Relaxed structures from a DFT study of these cases:
- the reaction BuSH → C4H9S* + H* (BuSH = butanethiol) on bare Mo(110)
- the reaction BuSH → C4H9S* + H* (by C-H scission; BuSH = butanethiol) on bare Mo(110)
- the reaction BuSH → SBu* + H* (by S-H scission; BuSH = butanethiol) on bare Mo(110)
- butanethiol adsorbed on bare Mo(110)

They can include metastable forms and reference structures, such as a clean host or a free molecule. Learned potentials proposed many of the starting structures, and made any amorphous part.

A slab (C4H10Mo64S), relaxed in r2SCAN+rVV10 with the first 32 atoms held:
79
Lattice="10.8912 0 0 -3.6304 10.2683 0 0 0 27.5" pbc="T T F"
Mo 0.908 1.284 6
Mo 3.63 1.284 6
Mo 6.353 1.284 6
Mo 9.076 1.284 6
Mo 0 3.851 6
Mo 2.723 3.851 6
Mo 5.446 3.851 6
Mo 8.168 3.851 6
Mo -0.908 6.418 6
Mo 1.815 6.418 6
Mo 4.538 6.418 6
Mo 7.261 6.418 6
Mo -1.815 8.985 6
Mo 0.908 8.985 6
Mo 3.63 8.985 6
Mo 6.353 8.985 6
Mo 0 0 8.223
Mo 2.723 0 8.223
Mo 5.446 0 8.223
Mo 8.168 0 8.223
Mo -0.908 2.567 8.223
Mo 1.815 2.567 8.223
Mo 4.538 2.567 8.223
Mo 7.261 2.567 8.223
Mo -1.815 5.134 8.223
Mo 0.908 5.134 8.223
Mo 3.63 5.134 8.223
Mo 6.353 5.134 8.223
Mo -2.723 7.701 8.223
Mo 0 7.701 8.223
Mo 2.723 7.701 8.223
Mo 5.446 7.701 8.223
Mo 3.63 1.283 10.45
Mo 2.726 3.832 10.445
Mo -0.911 6.422 10.446
Mo 7.265 6.414 10.446
Mo 3.631 9.004 10.439
Mo 0.906 1.282 10.458
Mo 6.351 1.284 10.451
Mo 9.077 1.284 10.46
Mo -0.003 3.852 10.457
Mo 5.438 3.853 10.456
Mo 8.171 3.85 10.453
Mo 1.825 6.412 10.462
Mo 4.53 6.42 10.465
Mo -1.816 8.985 10.453
Mo 0.912 8.983 10.452
Mo 6.356 8.981 10.458
Mo -0.001 0.006 12.592
Mo 2.723 0 12.589
Mo 8.164 0.007 12.584
Mo -0.905 2.564 12.594
Mo 1.822 2.557 12.587
Mo 4.538 2.572 12.594
Mo 7.262 2.569 12.59
Mo 0.883 5.118 12.55
Mo 6.379 5.133 12.591
Mo 9.066 5.137 12.594
Mo -2.715 7.697 12.594
Mo -0.026 7.704 12.594
Mo 2.677 7.726 12.638
Mo 5.477 7.711 12.556
Mo 1.817 10.266 12.589
Mo 3.678 5.107 12.665
S 3.127 6.435 14.641
H 0.419 7.597 15.249
H 1.24 5.288 15.507
H 4.099 6.821 15.512
C 1.819 6.123 15.914
H 2.453 8.856 15.953
H 0.247 10.01 15.974
C 0.953 7.336 16.179
C 1.691 8.566 16.687
H 2.355 5.779 16.803
H 0.173 7.039 16.89
C 0.747 9.739 16.91
H 4.913 0.351 17.266
H 2.223 8.321 17.614
H -0.027 9.492 17.641

A slab (C4H10Mo64S), relaxed in r2SCAN+rVV10 with the first 32 atoms held:
79
Lattice="10.8912 0 0 -3.6304 10.2683 0 0 0 27.5" pbc="T T F"
Mo 0.908 1.284 6
Mo 3.63 1.284 6
Mo 6.353 1.284 6
Mo 9.076 1.284 6
Mo 0 3.851 6
Mo 2.723 3.851 6
Mo 5.446 3.851 6
Mo 8.168 3.851 6
Mo -0.908 6.418 6
Mo 1.815 6.418 6
Mo 4.538 6.418 6
Mo 7.261 6.418 6
Mo -1.815 8.985 6
Mo 0.908 8.985 6
Mo 3.63 8.985 6
Mo 6.353 8.985 6
Mo 0 0 8.223
Mo 2.723 0 8.223
Mo 5.446 0 8.223
Mo 8.168 0 8.223
Mo -0.908 2.567 8.223
Mo 1.815 2.567 8.223
Mo 4.538 2.567 8.223
Mo 7.261 2.567 8.223
Mo -1.815 5.134 8.223
Mo 0.908 5.134 8.223
Mo 3.63 5.134 8.223
Mo 6.353 5.134 8.223
Mo -2.723 7.701 8.223
Mo 0 7.701 8.223
Mo 2.723 7.701 8.223
Mo 5.446 7.701 8.223
Mo 0.884 1.265 10.421
Mo 2.726 3.849 10.449
Mo 8.174 3.848 10.444
Mo 4.548 6.448 10.417
Mo 0.911 8.981 10.445
Mo 3.619 1.288 10.462
Mo 6.345 1.289 10.459
Mo 9.073 1.286 10.454
Mo 0.005 3.846 10.463
Mo 5.438 3.86 10.462
Mo -0.898 6.411 10.459
Mo 1.82 6.415 10.462
Mo 7.266 6.416 10.457
Mo -1.812 8.979 10.458
Mo 3.628 8.986 10.453
Mo 6.353 8.985 10.458
Mo 5.445 0.004 12.615
Mo 1.776 2.544 12.606
Mo 7.261 2.567 12.615
Mo 9.973 2.56 12.594
Mo -1.807 5.115 12.589
Mo 6.356 5.141 12.574
Mo 0.863 5.166 12.629
Mo 3.637 5.174 12.597
Mo -2.724 7.703 12.588
Mo 0.02 7.702 12.591
Mo 2.727 7.711 12.591
Mo 5.451 7.701 12.585
Mo -3.629 10.262 12.584
Mo -0.912 10.264 12.575
Mo 4.561 10.251 12.583
Mo 4.557 2.56 12.675
H 5.836 1.655 13.768
S 3.077 3.612 14.349
H 3.721 6.17 15.595
H 5.451 4.28 15.746
H 6.152 6.688 15.773
C 3.49 3.524 16.157
H 3.714 2.471 16.331
C 4.651 4.446 16.48
C 4.269 5.921 16.512
C 5.48 6.833 16.626
H 5.188 7.884 16.639
H 2.574 3.796 16.686
H 3.576 6.098 17.342
H 5.064 4.144 17.45
H 6.054 6.628 17.534

A slab (C4H10Mo64S), relaxed in r2SCAN+rVV10 with the first 32 atoms held:
79
Lattice="10.8912 0 0 -3.6304 10.2683 0 0 0 27.5" pbc="T T F"
Mo 0.908 1.284 6
Mo 3.63 1.284 6
Mo 6.353 1.284 6
Mo 9.076 1.284 6
Mo 0 3.851 6
Mo 2.723 3.851 6
Mo 5.446 3.851 6
Mo 8.168 3.851 6
Mo -0.908 6.418 6
Mo 1.815 6.418 6
Mo 4.538 6.418 6
Mo 7.261 6.418 6
Mo -1.815 8.985 6
Mo 0.908 8.985 6
Mo 3.63 8.985 6
Mo 6.353 8.985 6
Mo 0 0 8.223
Mo 2.723 0 8.223
Mo 5.446 0 8.223
Mo 8.168 0 8.223
Mo -0.908 2.567 8.223
Mo 1.815 2.567 8.223
Mo 4.538 2.567 8.223
Mo 7.261 2.567 8.223
Mo -1.815 5.134 8.223
Mo 0.908 5.134 8.223
Mo 3.63 5.134 8.223
Mo 6.353 5.134 8.223
Mo -2.723 7.701 8.223
Mo 0 7.701 8.223
Mo 2.723 7.701 8.223
Mo 5.446 7.701 8.223
Mo 6.356 1.285 10.447
Mo 9.078 1.282 10.45
Mo 2.71 3.845 10.445
Mo -0.003 3.852 10.447
Mo 7.277 6.42 10.446
Mo 0.908 8.985 10.447
Mo 3.628 8.987 10.443
Mo 0.905 1.283 10.458
Mo 3.632 1.28 10.455
Mo 5.433 3.855 10.473
Mo 8.167 3.854 10.452
Mo -0.906 6.419 10.451
Mo 1.819 6.413 10.45
Mo 4.544 6.41 10.466
Mo -1.813 8.99 10.462
Mo 6.348 8.986 10.46
Mo 8.162 0.009 12.599
Mo 4.539 2.546 12.589
Mo 7.284 2.55 12.582
Mo 1.795 2.573 12.572
Mo 9.978 2.566 12.593
Mo 0.909 5.135 12.591
Mo 9.073 5.135 12.595
Mo -2.717 7.695 12.59
Mo 0.003 7.698 12.584
Mo 2.707 7.732 12.59
Mo 5.451 7.736 12.553
Mo -3.63 10.267 12.594
Mo -0.917 10.265 12.586
Mo 1.832 10.251 12.58
Mo 6.401 5.091 12.66
Mo 3.584 5.189 12.654
S 5 5.255 14.634
H 4.992 2.31 14.815
H 3.383 2.877 15.362
H 5.028 6.367 15.418
H 0.676 10.212 15.524
C 4.423 2.735 15.677
H 2.772 0.55 16.143
C 5.031 4.059 16.06
C 3.823 0.389 16.4
H 6.079 3.964 16.35
C 4.499 1.695 16.792
H 4.468 4.543 16.86
H 5.549 1.514 17.044
H 0.235 9.927 17.209
H 4.026 2.107 17.691

A slab (C4H10Mo64S), relaxed in r2SCAN+rVV10 with the first 32 atoms held:
79
Lattice="10.8912 0 0 -3.6304 10.2683 0 0 0 27.5" pbc="T T F"
Mo 0.908 1.284 6
Mo 3.63 1.284 6
Mo 6.353 1.284 6
Mo 9.076 1.284 6
Mo 0 3.851 6
Mo 2.723 3.851 6
Mo 5.446 3.851 6
Mo 8.168 3.851 6
Mo -0.908 6.418 6
Mo 1.815 6.418 6
Mo 4.538 6.418 6
Mo 7.261 6.418 6
Mo -1.815 8.985 6
Mo 0.908 8.985 6
Mo 3.63 8.985 6
Mo 6.353 8.985 6
Mo 0 0 8.223
Mo 2.723 0 8.223
Mo 5.446 0 8.223
Mo 8.168 0 8.223
Mo -0.908 2.567 8.223
Mo 1.815 2.567 8.223
Mo 4.538 2.567 8.223
Mo 7.261 2.567 8.223
Mo -1.815 5.134 8.223
Mo 0.908 5.134 8.223
Mo 3.63 5.134 8.223
Mo 6.353 5.134 8.223
Mo -2.723 7.701 8.223
Mo 0 7.701 8.223
Mo 2.723 7.701 8.223
Mo 5.446 7.701 8.223
Mo 6.373 1.29 10.443
Mo 2.722 3.849 10.448
Mo -0.01 3.86 10.437
Mo 1.814 6.416 10.447
Mo 3.63 8.981 10.448
Mo 0.914 1.274 10.456
Mo 3.643 1.271 10.481
Mo 9.081 1.284 10.451
Mo 5.448 3.849 10.456
Mo 8.167 3.857 10.459
Mo -0.91 6.421 10.459
Mo 4.54 6.415 10.451
Mo 7.255 6.42 10.455
Mo -1.823 8.99 10.454
Mo 0.9 8.989 10.466
Mo 6.355 8.986 10.452
Mo 8.172 0.001 12.597
Mo 1.769 2.601 12.563
Mo 4.558 2.587 12.613
Mo 7.262 2.565 12.578
Mo 9.986 2.555 12.583
Mo 0.923 5.118 12.598
Mo 3.63 5.139 12.573
Mo 6.353 5.127 12.594
Mo 9.057 5.129 12.567
Mo -0.022 7.699 12.57
Mo 2.743 7.682 12.588
Mo 5.455 7.697 12.589
Mo 8.14 7.707 12.588
Mo 1.899 10.218 12.643
Mo -3.621 10.263 12.591
Mo -0.914 10.246 12.702
H 3.025 1.876 13.673
S 4.294 0.135 14.699
H 1.284 5.344 14.949
H -0.301 7.376 14.882
H 2.191 7.739 15.113
H -0.368 4.988 15.534
C 0.532 5.573 15.731
C 0.252 7.061 15.792
C 1.502 7.901 15.963
C 1.236 9.378 16.139
H 2.144 9.902 16.442
H -0.451 7.278 16.605
H 0.978 5.21 16.661
H 2.053 7.555 16.847
H 0.473 9.545 16.903

A slab (C4H10Mo64S), relaxed in r2SCAN+rVV10 with the first 32 atoms held:
79
Lattice="10.8912 0 0 -3.6304 10.2683 0 0 0 27.5" pbc="T T F"
Mo 0.908 1.284 6
Mo 3.63 1.284 6
Mo 6.353 1.284 6
Mo 9.076 1.284 6
Mo 0 3.851 6
Mo 2.723 3.851 6
Mo 5.446 3.851 6
Mo 8.168 3.851 6
Mo -0.908 6.418 6
Mo 1.815 6.418 6
Mo 4.538 6.418 6
Mo 7.261 6.418 6
Mo -1.815 8.985 6
Mo 0.908 8.985 6
Mo 3.63 8.985 6
Mo 6.353 8.985 6
Mo 0 0 8.223
Mo 2.723 0 8.223
Mo 5.446 0 8.223
Mo 8.168 0 8.223
Mo -0.908 2.567 8.223
Mo 1.815 2.567 8.223
Mo 4.538 2.567 8.223
Mo 7.261 2.567 8.223
Mo -1.815 5.134 8.223
Mo 0.908 5.134 8.223
Mo 3.63 5.134 8.223
Mo 6.353 5.134 8.223
Mo -2.723 7.701 8.223
Mo 0 7.701 8.223
Mo 2.723 7.701 8.223
Mo 5.446 7.701 8.223
Mo 0.912 1.281 10.442
Mo 3.63 1.284 10.448
Mo 2.72 3.852 10.449
Mo 8.166 3.867 10.447
Mo 4.541 6.416 10.447
Mo -1.815 8.984 10.448
Mo 3.627 8.972 10.445
Mo 6.346 8.986 10.45
Mo 6.362 1.274 10.474
Mo 9.069 1.287 10.463
Mo 0.002 3.847 10.458
Mo 5.451 3.848 10.455
Mo -0.903 6.422 10.462
Mo 1.815 6.414 10.457
Mo 7.261 6.419 10.451
Mo 0.905 8.987 10.457
Mo 2.699 0.009 12.581
Mo -0.874 2.583 12.552
Mo 1.825 2.566 12.598
Mo 4.512 2.587 12.579
Mo 0.908 5.136 12.592
Mo 3.632 5.132 12.593
Mo 6.355 5.132 12.596
Mo 9.068 5.139 12.59
Mo 0.001 7.688 12.583
Mo 2.735 7.686 12.571
Mo 5.446 7.705 12.593
Mo 8.164 7.703 12.584
Mo -3.596 10.262 12.588
Mo 1.795 10.263 12.596
Mo 7.207 2.599 12.662
Mo 4.606 10.246 12.65
S 7.85 1.329 14.631
H 4.951 0.732 14.925
H 2.249 9.479 15.073
H 8.897 1.716 15.41
C 5.551 0.11 15.622
H -0.819 9.8 15.62
H 0.084 8.289 15.735
C 6.759 0.889 16.07
C -0.207 9.186 16.29
H 6.491 1.833 16.548
H 7.391 0.301 16.739
C 1.013 9.953 16.775
H -0.841 8.873 17.122
H 4.329 0.575 17.329
H 1.591 9.337 17.472

A slab (C4H10Mo64S), relaxed in r2SCAN+rVV10 with the first 32 atoms held:
79
Lattice="10.8912 0 0 -3.6304 10.2683 0 0 0 27.5" pbc="T T F"
Mo 0.908 1.284 6
Mo 3.63 1.284 6
Mo 6.353 1.284 6
Mo 9.076 1.284 6
Mo 0 3.851 6
Mo 2.723 3.851 6
Mo 5.446 3.851 6
Mo 8.168 3.851 6
Mo -0.908 6.418 6
Mo 1.815 6.418 6
Mo 4.538 6.418 6
Mo 7.261 6.418 6
Mo -1.815 8.985 6
Mo 0.908 8.985 6
Mo 3.63 8.985 6
Mo 6.353 8.985 6
Mo 0 0 8.223
Mo 2.723 0 8.223
Mo 5.446 0 8.223
Mo 8.168 0 8.223
Mo -0.908 2.567 8.223
Mo 1.815 2.567 8.223
Mo 4.538 2.567 8.223
Mo 7.261 2.567 8.223
Mo -1.815 5.134 8.223
Mo 0.908 5.134 8.223
Mo 3.63 5.134 8.223
Mo 6.353 5.134 8.223
Mo -2.723 7.701 8.223
Mo 0 7.701 8.223
Mo 2.723 7.701 8.223
Mo 5.446 7.701 8.223
Mo 0.907 1.265 10.439
Mo 3.633 1.286 10.44
Mo 6.35 1.289 10.449
Mo 5.445 3.85 10.45
Mo 7.261 6.415 10.448
Mo -1.814 8.984 10.443
Mo 0.908 8.983 10.449
Mo 3.63 8.996 10.443
Mo 9.077 1.284 10.46
Mo -0.005 3.847 10.453
Mo 2.714 3.858 10.465
Mo 8.171 3.851 10.451
Mo -0.906 6.415 10.458
Mo 1.82 6.413 10.475
Mo 4.53 6.419 10.474
Mo 6.352 8.977 10.454
Mo 0.006 0.008 12.577
Mo 5.44 0.018 12.565
Mo 8.181 0.017 12.565
Mo 1.823 2.496 12.568
Mo -0.911 2.586 12.588
Mo 4.568 2.569 12.593
Mo 7.268 2.572 12.59
Mo -1.803 5.139 12.593
Mo 6.367 5.138 12.59
Mo -2.721 7.703 12.592
Mo -0.069 7.746 12.574
Mo 5.467 7.7 12.587
Mo 2.71 7.758 12.636
Mo -0.899 10.267 12.6
Mo 3.725 5.121 12.67
Mo 0.869 5.177 12.677
H 2.195 4.013 13.546
S 2.427 6.023 14.559
H 2.639 8.533 14.663
H 4.96 7.583 14.972
C 2.845 7.656 15.341
C 4.276 7.715 15.834
H 2.109 7.767 16.141
H 4.462 8.734 16.198
H 6.763 6.669 16.42
H 4.461 5.686 16.503
C 4.653 6.69 16.892
C 6.117 6.818 17.289
H 6.331 7.808 17.697
H 4.004 6.817 17.766
H 6.39 6.077 18.041

A slab (C4H10Mo64S), relaxed in r2SCAN+rVV10 with the first 32 atoms held:
79
Lattice="10.8912 0 0 -3.6304 10.2683 0 0 0 27.5" pbc="T T F"
Mo 0.908 1.284 6
Mo 3.63 1.284 6
Mo 6.353 1.284 6
Mo 9.076 1.284 6
Mo 0 3.851 6
Mo 2.723 3.851 6
Mo 5.446 3.851 6
Mo 8.168 3.851 6
Mo -0.908 6.418 6
Mo 1.815 6.418 6
Mo 4.538 6.418 6
Mo 7.261 6.418 6
Mo -1.815 8.985 6
Mo 0.908 8.985 6
Mo 3.63 8.985 6
Mo 6.353 8.985 6
Mo 0 0 8.223
Mo 2.723 0 8.223
Mo 5.446 0 8.223
Mo 8.168 0 8.223
Mo -0.908 2.567 8.223
Mo 1.815 2.567 8.223
Mo 4.538 2.567 8.223
Mo 7.261 2.567 8.223
Mo -1.815 5.134 8.223
Mo 0.908 5.134 8.223
Mo 3.63 5.134 8.223
Mo 6.353 5.134 8.223
Mo -2.723 7.701 8.223
Mo 0 7.701 8.223
Mo 2.723 7.701 8.223
Mo 5.446 7.701 8.223
Mo 9.075 1.282 10.443
Mo 5.46 3.873 10.428
Mo 1.815 6.419 10.45
Mo 4.533 6.422 10.447
Mo -1.821 8.958 10.432
Mo 0.915 1.276 10.459
Mo 3.624 1.288 10.459
Mo 6.342 1.291 10.46
Mo 0.009 3.847 10.452
Mo 8.169 3.847 10.458
Mo 2.736 3.851 10.454
Mo -0.899 6.417 10.451
Mo 7.259 6.419 10.465
Mo 0.902 8.987 10.461
Mo 3.626 8.989 10.451
Mo 6.35 8.986 10.452
Mo 8.185 0.004 12.584
Mo -0.884 2.54 12.583
Mo 7.285 2.564 12.611
Mo -1.796 5.12 12.616
Mo 0.903 5.125 12.593
Mo 3.635 5.131 12.575
Mo 6.332 5.166 12.587
Mo -0.007 7.686 12.593
Mo 2.717 7.703 12.582
Mo 5.444 7.697 12.587
Mo 8.159 7.697 12.58
Mo -0.884 10.231 12.609
Mo 1.863 10.254 12.607
Mo 7.242 10.257 12.575
Mo 1.764 2.589 12.66
Mo 4.554 2.573 12.654
H 7.627 4.257 13.692
S 2.755 1.434 14.555
H 5.48 0.116 14.874
C 4.407 2.03 14.859
H 7.093 2.117 15.035
H 4.34 2.955 15.441
C 5.311 1.012 15.524
H 4.208 10.076 15.629
H 2.114 1.269 15.772
C 6.659 1.6 15.911
H 4.841 0.575 16.419
C 7.645 0.556 16.406
H 8.601 1.007 16.675
H 6.508 2.384 16.661
H 7.255 0.028 17.28
